Relaxed structures: I4/mmm In(101) on P63/mmc Tm(10-10)

10 cells of In(101) on 5 of Tm(10-10), with [3-1-3] along [2-423]; the film is strained by +2.0% and +0.2% in the plane and −1.7% along its normal. The learned potential PET-MAD placed the film on the substrate, for up to three pairs of terminations. DFT then relaxed up to 6 Å on each side of the interface, with the rest of the substrate held and the rest of the film rigid, and the same atoms of each slab alone.

The interface (In50Tm40), relaxed in r2SCAN+rVV10:
90
Lattice="-7.0957 5.4914 0 -3.5479 -10.9828 0 0 0 38.4" pbc="T T F"
Tm -5.334 -6.866 7.466
Tm -8.881 -1.374 7.466
Tm -5.333 -1.374 7.466
Tm -1.786 -1.374 7.466
Tm -5.333 4.117 7.466
Tm -3.56 -9.615 8.622
Tm -7.108 -4.124 8.622
Tm -3.56 -4.124 8.622
Tm -7.108 1.368 8.622
Tm -3.56 1.368 8.622
Tm -7.102 -6.866 10.598
Tm -3.554 -6.866 10.598
Tm -7.102 -1.375 10.598
Tm -3.554 -1.374 10.598
Tm -7.102 4.117 10.598
Tm -8.875 -4.121 11.704
Tm -5.327 -4.121 11.704
Tm -1.779 -4.121 11.704
Tm -5.327 1.37 11.704
Tm -1.779 1.37 11.704
Tm -5.327 -6.873 13.717
Tm -8.843 -1.392 13.743
Tm -1.775 -1.399 13.733
Tm -5.35 4.101 13.734
Tm -5.326 -1.375 13.755
Tm -3.589 -9.671 14.72
Tm -7.05 -4.096 14.748
Tm -3.497 -4.122 14.769
Tm -3.6 1.345 14.785
Tm -7.103 1.34 14.961
Tm -7.14 -6.912 16.625
Tm -3.532 -6.876 16.577
Tm -3.528 -1.405 16.668
Tm -7.106 4.086 16.859
Tm -7.062 -1.397 16.995
Tm -8.871 -4.148 17.571
Tm -5.311 -9.515 17.699
Tm -5.286 -4.303 17.711
Tm -5.281 1.332 18.129
Tm -1.819 -4.128 18.15
In -2.358 -7.103 19.405
In -8.533 -6.668 19.446
In -1.972 -1.106 19.439
In -5.433 -6.883 19.482
In -4.827 -1.777 19.475
In -7.183 -3.734 20.185
In -3.414 -9.893 20.307
In -7.135 -0.179 20.439
In -3.14 1.613 20.651
In -7.056 2.706 20.833
In -4.045 -4.541 20.932
In -2.569 -1.823 22.413
In -9.309 -2.245 22.543
In -5.474 -1.458 22.534
In -5.4 -7.059 22.648
In -8.893 -6.376 22.644
In -1.626 -4.661 22.901
In -6.713 -4.21 23.021
In -1.074 0.712 22.977
In -4.917 1.513 22.986
In -4.545 -8.543 25.466
In -7.738 -7.444 25.466
In -2.061 -6.346 25.466
In -5.254 -5.248 25.466
In -8.447 -4.15 25.466
In -2.771 -3.051 25.466
In -5.964 -1.953 25.466
In -0.287 -0.855 25.466
In -3.48 0.243 25.466
In -6.673 1.342 25.466
In -3.261 -9.994 28.044
In -3.97 -6.699 28.044
In -7.163 -5.601 28.044
In -1.487 -4.503 28.044
In -4.68 -3.404 28.044
In -7.873 -2.306 28.044
In -2.196 -1.208 28.044
In -5.389 -0.11 28.044
In -2.906 2.087 28.044
In -6.099 3.185 28.044
In -2.684 -8.139 30.724
In -5.877 -7.041 30.724
In -9.07 -5.942 30.724
In -3.393 -4.844 30.724
In -6.586 -3.746 30.724
In -0.91 -2.648 30.724
In -4.103 -1.549 30.724
In -7.296 -0.451 30.724
In -1.619 0.647 30.724
In -4.813 1.745 30.724

The strained slab of I4/mmm In(101) alone (In50), relaxed in r2SCAN+rVV10:
50
Lattice="-7.0957 5.4914 0 -3.5479 -10.9828 0 0 0 24" pbc="T T F"
In -3.613 -7.196 6.618
In -6.806 -6.097 6.618
In -9.999 -4.999 6.618
In -4.322 -3.901 6.618
In -7.515 -2.802 6.618
In -1.839 -1.704 6.618
In -5.032 -0.606 6.618
In -8.225 0.492 6.618
In -2.548 1.591 6.618
In -5.741 2.689 6.618
In -5.503 -7.439 9.314
In -8.695 -6.34 9.314
In -3.019 -5.242 9.314
In -6.212 -4.144 9.314
In -9.405 -3.046 9.314
In -3.728 -1.947 9.314
In -6.922 -0.849 9.314
In -1.245 0.249 9.314
In -4.438 1.348 9.314
In -7.631 2.446 9.314
In -4.212 -8.918 11.986
In -7.405 -7.819 11.986
In -4.921 -5.623 11.986
In -8.114 -4.524 11.986
In -2.438 -3.426 11.986
In -5.631 -2.328 11.986
In -8.824 -1.23 11.986
In -3.147 -0.131 11.986
In -6.34 0.967 11.986
In -7.05 4.262 11.986
In -3.637 -7.074 14.564
In -6.83 -5.976 14.564
In -10.023 -4.877 14.564
In -4.347 -3.779 14.564
In -7.54 -2.681 14.564
In -1.863 -1.583 14.564
In -5.056 -0.484 14.564
In -8.249 0.614 14.564
In -2.573 1.712 14.564
In -5.766 2.81 14.564
In -5.544 -7.416 17.244
In -8.737 -6.317 17.244
In -3.06 -5.219 17.244
In -6.253 -4.121 17.244
In -9.446 -3.022 17.244
In -3.77 -1.924 17.244
In -6.963 -0.826 17.244
In -1.286 0.272 17.244
In -4.479 1.371 17.244
In -7.672 2.469 17.244
